Relaxed structures: Pnma YScO3(100) on F-43m SiGe(110)

1 cell of YScO3(100) on 2 of SiGe(110), with [001] along [001]; the film is strained by +2.1% and −0.9% in the plane and −0.3% along its normal. The learned potential PET-MAD placed the film on the substrate, for up to three pairs of terminations. DFT then relaxed up to 6 Å on each side of the interface, with the rest of the substrate held and the rest of the film rigid, and the same atoms of each slab alone.

The interface (24 Ge, 4 H, 42 O, 14 Sc, 24 Si and 14 Y atoms), relaxed in r2SCAN+rVV10:
122
Lattice="0 5.5305 0 -7.8213 0 0 0 0 57.6" pbc="T T F"
H -5.859 3.64 7.234
H -1.949 3.64 7.234
H -7.807 0.519 7.264
H -3.897 0.519 7.264
Si -7.814 1.399 8.471
Si -3.903 1.399 8.471
Ge -5.858 2.748 8.486
Ge -1.948 2.748 8.486
Ge -7.814 0.002 10.406
Ge -3.903 0.002 10.406
Si -5.86 4.153 10.405
Si -1.95 4.153 10.405
Si -7.819 1.384 12.359
Si -3.908 1.384 12.359
Ge -5.862 2.767 12.361
Ge -1.952 2.767 12.361
Ge -3.911 0 14.315
Ge 0 0 14.315
Si -5.866 4.148 14.315
Si -1.955 4.148 14.315
Si -3.911 1.383 16.27
Si 0 1.383 16.27
Ge -5.866 2.765 16.27
Ge -1.955 2.765 16.27
Ge -3.911 0 18.225
Ge 0 0 18.225
Si -5.866 4.148 18.225
Si -1.955 4.148 18.225
Si -3.911 1.383 20.181
Si 0 1.383 20.181
Ge -5.866 2.765 20.181
Ge -1.955 2.765 20.181
Ge -3.911 0 22.136
Ge 0 0 22.136
Si -5.866 4.148 22.136
Si -1.955 4.148 22.136
Si -3.911 1.383 24.091
Si 0 1.383 24.091
Ge -5.866 2.765 24.091
Ge -1.955 2.765 24.091
Ge -3.909 5.51 26.03
Ge -7.82 0.019 26.061
Si -5.88 4.146 26.052
Si -1.939 4.146 26.052
Si -3.91 1.371 27.959
Ge -5.862 2.746 28.004
Ge -1.957 2.746 28.004
Si -7.82 1.338 28.071
Si -5.752 4.197 29.909
Si -2.069 4.196 29.91
Ge 0 0.033 30.112
Ge -3.911 0.259 30.05
O -5.653 3.317 31.392
O -2.168 3.317 31.393
Y -7.819 2.375 32.125
Y -3.911 2.076 32.607
Sc -5.851 5.028 32.675
Sc -1.968 5.028 32.675
O -7.82 4.405 32.99
O -3.909 5.423 32.979
O -6.228 1.405 33.341
O -1.588 1.405 33.342
O -5.62 4.098 34.453
O -2.199 4.099 34.454
O -3.908 1.681 34.96
Y -7.82 4.893 35.183
Sc -5.842 2.237 35.325
Sc -1.974 2.237 35.321
Y -3.91 4.985 35.592
O -7.818 2.802 35.672
O -6.359 0.542 36.434
O -1.46 0.544 36.435
O -5.336 3.269 37.073
O -2.464 3.27 37.076
O -3.913 0.164 37.843
Y -0.005 2.12 37.824
Sc -5.865 4.974 38.171
Sc -1.954 4.975 38.171
Y -3.901 2.298 38.514
O -7.819 4.258 38.499
O -6.392 1.149 39.267
O -1.443 1.153 39.263
O -5.354 3.917 39.925
O -2.482 3.917 39.922
O -3.906 1.494 40.69
Y -7.813 5.067 40.675
Sc -5.864 2.211 41.017
Sc -1.952 2.212 41.017
O -0.001 2.93 41.345
Y -3.917 4.885 41.363
O -6.375 0.504 42.112
O -1.422 0.507 42.117
O -5.336 3.269 42.768
O -2.464 3.27 42.771
O -3.913 0.164 43.539
Y -0.005 2.12 43.52
Sc -5.865 4.974 43.866
Sc -1.954 4.975 43.866
Y -3.901 2.298 44.209
O -7.819 4.258 44.194
O -6.392 1.149 44.962
O -1.443 1.153 44.959
O -5.339 3.895 45.575
O -2.479 3.894 45.574
Y -7.82 5.068 46.339
O -3.911 1.518 46.472
Sc -5.886 2.243 46.71
Sc -1.935 2.244 46.715
O 0 2.943 47.078
Y -3.91 4.83 47.07
O -6.357 0.481 47.732
O -1.465 0.48 47.73
O -5.34 3.378 48.403
O -2.482 3.378 48.402
O -3.909 5.511 49.309
Y -7.819 2.309 49.354
Sc -5.981 5.169 49.485
Sc -1.837 5.169 49.484
Y -3.911 2.109 49.642
O -7.82 4.388 49.914
O -6.007 1.459 50.335
O -1.813 1.46 50.329

The strained slab of Pnma YScO3(100) alone (42 O, 14 Sc and 14 Y atoms), relaxed in r2SCAN+rVV10:
70
Lattice="0 5.5305 0 -7.8213 0 0 0 0 32" pbc="T T F"
O -5.718 2.936 6.688
O -2.099 2.936 6.691
O -3.907 0.008 7.099
Y -7.817 2.284 7.372
Sc -5.742 4.755 7.534
Sc -2.073 4.755 7.534
Y -3.91 2.084 7.672
O -7.818 4.42 7.695
O -6.381 1.008 8.607
O -1.43 1.007 8.607
O -5.371 3.904 9.287
O -2.441 3.907 9.289
O -3.906 1.438 9.94
Y -7.819 5.082 9.941
Sc -5.842 2.142 10.304
Sc -1.971 2.142 10.3
O -7.817 2.867 10.524
Y -3.908 4.847 10.688
O -6.39 0.489 11.437
O -1.428 0.49 11.438
O -5.334 3.233 12.055
O -2.463 3.233 12.058
O -3.912 0.127 12.825
Y -0.004 2.083 12.806
Sc -5.864 4.937 13.153
Sc -1.952 4.939 13.153
Y -3.9 2.261 13.496
O -7.817 4.221 13.481
O -6.391 1.112 14.249
O -1.442 1.116 14.245
O -5.353 3.88 14.907
O -2.481 3.881 14.904
O -3.905 1.458 15.672
Y -7.811 5.03 15.657
Sc -5.863 2.175 15.999
Sc -1.951 2.175 15.999
O 0 2.894 16.327
Y -3.916 4.849 16.345
O -6.373 0.467 17.094
O -1.421 0.471 17.1
O -5.334 3.233 17.75
O -2.463 3.233 17.753
O -3.912 0.127 18.52
Y -0.004 2.083 18.502
Sc -5.864 4.937 18.849
Sc -1.952 4.939 18.848
Y -3.9 2.261 19.191
O -7.817 4.221 19.176
O -6.391 1.112 19.944
O -1.442 1.116 19.941
O -5.337 3.858 20.557
O -2.478 3.857 20.556
Y -7.818 5.031 21.321
O -3.91 1.481 21.454
Sc -5.884 2.206 21.692
Sc -1.934 2.207 21.697
O -7.82 2.907 22.059
Y -3.909 4.794 22.052
O -6.356 0.444 22.714
O -1.464 0.443 22.712
O -5.339 3.342 23.385
O -2.481 3.341 23.384
Y -7.818 2.272 24.336
O -3.908 5.474 24.291
Sc -5.98 5.133 24.467
Sc -1.836 5.133 24.466
Y -3.91 2.072 24.623
O -7.819 4.351 24.896
O -6.005 1.422 25.317
O -1.812 1.424 25.311
